Relaxed crystal structures

BaAuAlSi2 (Imm2), relaxed in r2SCAN:
{"group": "Imm2", "cell": {"a": 4.533, "b": 4.464, "c": 10.474}, "sites": [["Ba", "2a", 0, 0, 0], ["Au", "2a", 0, 0, 0.6384], ["Si", "2a", 0, 0, 0.3866], ["Al", "2b", 0, 0.5, 0.2547], ["Si", "2b", 0.5, 0, 0.2592]]}

Ba2PtAlSi2 (P-6m2), relaxed in r2SCAN:
{"group": "P-6m2", "cell": {"a": 4.253, "c": 10.247}, "sites": [["Ba", "2g", 0, 0, 0.2324], ["Pt", "1c", "1/3", "2/3", 0], ["Si", "1e", "2/3", "1/3", 0], ["Al", "1d", "1/3", "2/3", 0.5], ["Si", "1f", "2/3", "1/3", 0.5]]}

BaPtSi (P-6m2), relaxed in r2SCAN:
{"group": "P-6m2", "cell": {"a": 4.159, "c": 5.123}, "sites": [["Ba", "1a", 0, 0, 0], ["Pt", "1d", "1/3", "2/3", 0.5], ["Si", "1f", "2/3", "1/3", 0.5]]}

Ba2AuAlSi2 (P-6m2), relaxed in r2SCAN:
{"group": "P-6m2", "cell": {"a": 4.335, "c": 10.211}, "sites": [["Ba", "2g", 0, 0, 0.2355], ["Au", "1c", "1/3", "2/3", 0], ["Si", "1e", "2/3", "1/3", 0], ["Al", "1d", "1/3", "2/3", 0.5], ["Si", "1f", "2/3", "1/3", 0.5]]}

BaMgPtSi2 (P4/nmm), relaxed in r2SCAN:
{"group": "P4/nmm", "origin": 2, "cell": {"a": 4.494, "c": 10.673}, "sites": [["Ba", "2c", 0.25, 0.25, 0.2364], ["Pt", "2c", 0.25, 0.25, 0.8959], ["Si", "2c", 0.25, 0.25, 0.6581], ["Si", "2a", 0.75, 0.25, 0], ["Mg", "2b", 0.75, 0.25, 0.5]]}

Ba2HgAlSi2 (P-6m2), relaxed in r2SCAN:
{"group": "P-6m2", "cell": {"a": 4.411, "c": 10.203}, "sites": [["Ba", "2g", 0, 0, 0.2467], ["Hg", "1c", "1/3", "2/3", 0], ["Si", "1e", "2/3", "1/3", 0], ["Si", "1d", "1/3", "2/3", 0.5], ["Al", "1f", "2/3", "1/3", 0.5]]}
